Relaxed structures: Pd(111) on Sn-ended CaSnO3(010) (orthorhombic perovskite structure)

The metal film is strained to fit the substrate, and the learned potential PET-MAD placed it. DFT then relaxed the substrate's upper half and the film's two nearest planes, with the rest of the film rigid.

The substrate's slab alone (24 Ca, 72 O and 24 Sn atoms), relaxed in r2SCAN+rVV10:
120
Lattice="5.4976 0 0 0 17.0109 0 0 0 33.9856" pbc="T T F"
O 3.223 2.606 5.5
O 5.018 5.441 5.5
O 3.223 8.276 5.5
O 5.018 11.111 5.5
O 3.223 13.946 5.5
O 5.018 16.782 5.5
Ca 2.871 0.36 5.681
Ca 5.37 3.195 5.681
Ca 2.871 6.03 5.681
Ca 5.37 8.865 5.681
Ca 2.871 11.7 5.681
Ca 5.37 14.535 5.681
O 1.03 1.754 7.066
O 1.713 4.588 7.066
O 1.03 7.424 7.066
O 1.713 10.258 7.066
O 1.03 13.094 7.066
O 1.713 15.929 7.066
Sn 0.014 0.015 7.451
Sn 2.73 2.85 7.451
Sn 0.014 5.686 7.451
Sn 2.73 8.521 7.451
Sn 0.014 11.356 7.451
Sn 2.73 14.191 7.451
O 3.796 1.109 7.883
O 4.446 3.944 7.883
O 3.796 6.779 7.883
O 4.446 9.614 7.883
O 3.796 12.45 7.883
O 4.446 15.285 7.883
O 0.565 0.222 9.436
Ca 5.422 2.525 9.439
O 2.181 3.057 9.436
Ca 2.822 5.36 9.44
O 0.565 5.892 9.436
Ca 5.422 8.195 9.439
O 2.181 8.728 9.436
Ca 2.822 11.03 9.44
O 0.565 11.563 9.436
Ca 5.422 13.866 9.439
O 2.181 14.398 9.436
Ca 2.822 16.701 9.44
O 3.829 1.135 10.986
O 4.417 3.97 10.986
O 3.829 6.805 10.986
O 4.417 9.64 10.986
O 3.829 12.475 10.986
O 4.417 15.31 10.986
Sn 0.001 0 11.4
Sn 2.747 2.834 11.4
Sn 0.001 5.67 11.4
Sn 2.747 8.505 11.4
Sn 0.001 11.34 11.4
Sn 2.747 14.175 11.4
O 1.084 1.697 11.836
O 1.665 4.532 11.836
O 1.084 7.367 11.836
O 1.665 10.203 11.836
O 1.084 13.038 11.836
O 1.665 15.873 11.836
Ca 2.662 0.31 13.371
O 3.331 2.618 13.373
Ca 0.086 3.145 13.371
O 4.914 5.453 13.373
Ca 2.662 5.98 13.371
O 3.331 8.288 13.373
Ca 0.086 8.815 13.371
O 4.914 11.124 13.373
Ca 2.662 11.65 13.371
O 3.331 13.959 13.373
Ca 0.086 14.486 13.371
O 4.914 16.794 13.373
O 1.1 1.687 14.891
O 1.647 4.522 14.891
O 1.1 7.358 14.891
O 1.647 10.193 14.891
O 1.1 13.028 14.891
O 1.647 15.863 14.891
Sn 5.495 0.011 15.334
Sn 2.749 2.846 15.334
Sn 5.495 5.681 15.334
Sn 2.749 8.517 15.334
Sn 5.495 11.352 15.334
Sn 2.749 14.187 15.334
O 3.848 1.164 15.812
O 4.397 3.999 15.812
O 3.848 6.835 15.812
O 4.397 9.67 15.812
O 3.848 12.505 15.812
O 4.397 15.34 15.812
O 0.584 0.219 17.295
O 2.163 3.054 17.295
O 0.584 5.889 17.295
O 2.163 8.724 17.295
O 0.584 11.559 17.295
O 2.163 14.394 17.295
Ca 5.382 2.552 17.385
Ca 2.862 5.387 17.385
Ca 5.382 8.222 17.385
Ca 2.862 11.057 17.385
Ca 5.382 13.892 17.385
Ca 2.862 16.727 17.385
O 3.921 1.233 18.922
O 4.323 4.069 18.922
O 3.921 6.904 18.922
O 4.323 9.739 18.922
O 3.921 12.574 18.922
O 4.323 15.409 18.922
Sn 2.651 2.81 19.245
Sn 0.096 5.645 19.245
Sn 2.651 8.481 19.245
Sn 0.096 11.316 19.245
Sn 2.651 14.151 19.245
Sn 0.096 16.986 19.245
O 1.017 1.729 19.672
O 1.729 4.564 19.672
O 1.017 7.4 19.672
O 1.729 10.235 19.672
O 1.017 13.07 19.672
O 1.729 15.905 19.672

The strained film alone (56 Pd atoms), relaxed in r2SCAN+rVV10:
56
Lattice="5.4976 0 0 0 17.0109 0 0 0 33.9856" pbc="T T F"
Pd 2.659 0.977 21.834
Pd 5.407 0.977 21.834
Pd 1.481 3.408 21.834
Pd 4.229 3.408 21.834
Pd 0.302 5.838 21.834
Pd 3.051 5.838 21.834
Pd 1.873 8.268 21.834
Pd 4.622 8.268 21.834
Pd 0.695 10.698 21.834
Pd 3.444 10.698 21.834
Pd 2.266 13.128 21.834
Pd 5.015 13.128 21.834
Pd 1.088 15.558 21.834
Pd 3.837 15.558 21.834
Pd 1.218 1.833 24.073
Pd 3.967 1.833 24.073
Pd 0.04 4.264 24.073
Pd 2.789 4.264 24.073
Pd 1.611 6.694 24.073
Pd 4.359 6.694 24.073
Pd 0.433 9.124 24.073
Pd 3.181 9.124 24.073
Pd 2.003 11.554 24.073
Pd 4.752 11.554 24.073
Pd 0.825 13.984 24.073
Pd 3.574 13.984 24.073
Pd 2.396 16.414 24.073
Pd 5.145 16.414 24.073
Pd 0.979 0.259 26.277
Pd 3.728 0.259 26.277
Pd 2.55 2.689 26.277
Pd 5.298 2.689 26.277
Pd 1.372 5.119 26.277
Pd 4.12 5.119 26.277
Pd 0.194 7.549 26.277
Pd 2.942 7.549 26.277
Pd 1.764 9.979 26.277
Pd 4.513 9.979 26.277
Pd 0.586 12.409 26.277
Pd 3.335 12.409 26.277
Pd 2.157 14.839 26.277
Pd 4.906 14.839 26.277
Pd 2.419 1.069 28.524
Pd 5.168 1.069 28.524
Pd 1.241 3.499 28.524
Pd 3.99 3.499 28.524
Pd 0.063 5.929 28.524
Pd 2.811 5.929 28.524
Pd 1.633 8.359 28.524
Pd 4.382 8.359 28.524
Pd 0.455 10.789 28.524
Pd 3.204 10.789 28.524
Pd 2.026 13.22 28.524
Pd 4.775 13.22 28.524
Pd 0.848 15.65 28.524
Pd 3.597 15.65 28.524
